Relaxed crystal structures

Rb2LiCl3 (Cmcm), relaxed in r2SCAN+rVV10:
{"group": "Cmcm", "cell": {"a": 4.026, "b": 22.076, "c": 7.366}, "sites": [["Rb", "4c", 0, 0.0044, 0.25], ["Rb", "4c", 0, 0.8254, 0.25], ["Li", "4c", 0, 0.6511, 0.25], ["Cl", "4c", 0, 0.2091, 0.25], ["Cl", "8f", 0, 0.4132, 0.004]]}

CsRb2LiCl4 (P4/mmm), relaxed in r2SCAN+rVV10:
{"group": "P4/mmm", "cell": {"a": 7.557, "c": 4.054}, "sites": [["Li", "1a", 0, 0, 0], ["Cs", "1d", 0.5, 0.5, 0.5], ["Rb", "2e", 0, 0.5, 0.5], ["Cl", "4j", 0.2349, 0.2349, 0]]}

Rb4LiCl5 (P4/m), relaxed in r2SCAN+rVV10:
{"group": "P4/m", "cell": {"a": 8.403, "c": 3.988}, "sites": [["Li", "1a", 0, 0, 0], ["Rb", "4k", 0.3915, 0.197, 0.5], ["Cl", "4j", 0.093, 0.2853, 0], ["Cl", "1c", 0.5, 0.5, 0]]}

LiTl4Cl5 (P4/m), relaxed in r2SCAN+rVV10:
{"group": "P4/m", "cell": {"a": 8.272, "c": 3.872}, "sites": [["Li", "1a", 0, 0, 0], ["Tl", "4k", 0.3873, 0.1982, 0.5], ["Cl", "4j", 0.0947, 0.2815, 0], ["Cl", "1c", 0.5, 0.5, 0]]}

RbLiCl2 (I4/mcm), relaxed in r2SCAN+rVV10:
{"group": "I4/mcm", "cell": {"a": 7.599, "c": 6.773}, "sites": [["Rb", "4a", 0, 0, 0.25], ["Li", "4b", 0, 0.5, 0.25], ["Cl", "8h", 0.1611, 0.6611, 0]]}

Rb4LiCl5 (I4/m), relaxed in r2SCAN+rVV10:
{"group": "I4/m", "cell": {"a": 12.524, "c": 7.374}, "sites": [["Rb", "16i", 0.2164, 0.0695, 0.2556], ["Li", "4d", 0, 0.5, 0.25], ["Cl", "8h", 0.3811, 0.9309, 0], ["Cl", "8h", 0.3546, 0.2302, 0], ["Cl", "2a", 0, 0, 0], ["Cl", "2b", 0, 0, 0.5]]}

Cs4LiCl5 (P4/m), relaxed in r2SCAN+rVV10:
{"group": "P4/m", "cell": {"a": 8.761, "c": 4.206}, "sites": [["Li", "1a", 0, 0, 0], ["Cs", "4k", 0.3925, 0.1957, 0.5], ["Cl", "4j", 0.0917, 0.2763, 0], ["Cl", "1c", 0.5, 0.5, 0]]}

Rb2LiTl2Cl5 (P4/m), relaxed in r2SCAN+rVV10:
{"group": "P4/m", "cell": {"a": 8.339, "c": 7.863}, "sites": [["Li", "2g", 0, 0, 0.2536], ["Rb", "4j", 0.3946, 0.1962, 0], ["Tl", "4k", 0.3833, 0.1996, 0.5], ["Cl", "8l", 0.0933, 0.2832, 0.2531], ["Cl", "2h", 0.5, 0.5, 0.2481]]}

Rb2LiMgCl5 (P4/mmm), relaxed in r2SCAN+rVV10:
{"group": "P4/mmm", "cell": {"a": 7.004, "c": 4.816}, "sites": [["Li", "1a", 0, 0, 0], ["Mg", "1c", 0.5, 0.5, 0], ["Rb", "2e", 0, 0.5, 0.5], ["Cl", "4j", 0.2448, 0.2448, 0], ["Cl", "1d", 0.5, 0.5, 0.5]]}

LiTl4Cl5 (P4/m), relaxed in r2SCAN:
{"group": "P4/m", "cell": {"a": 8.36, "c": 3.932}, "sites": [["Li", "1a", 0, 0, 0], ["Tl", "4k", 0.3821, 0.1994, 0.5], ["Cl", "4j", 0.0931, 0.2807, 0], ["Cl", "1c", 0.5, 0.5, 0]]}

Rb4LiCl5 (P2/m), relaxed in r2SCAN+rVV10:
{"group": "P2/m", "cell": {"a": 8.384, "b": 3.993, "c": 16.854, "beta": 89.83}, "sites": [["Li", "2m", 0.0982, 0, 0.148], ["Rb", "2n", 0.2896, 0.5, 0.9535], ["Rb", "2n", 0.4923, 0.5, 0.2437], ["Rb", "2n", 0.9007, 0.5, 0.3425], ["Rb", "2n", 0.2974, 0.5, 0.4491], ["Cl", "1a", 0, 0, 0], ["Cl", "1c", 0, 0, 0.5], ["Cl", "2m", 0.3799, 0, 0.1005], ["Cl", "2m", 0.8154, 0, 0.1925], ["Cl", "2m", 0.1931, 0, 0.2897], ["Cl", "2m", 0.5968, 0, 0.3966]]}
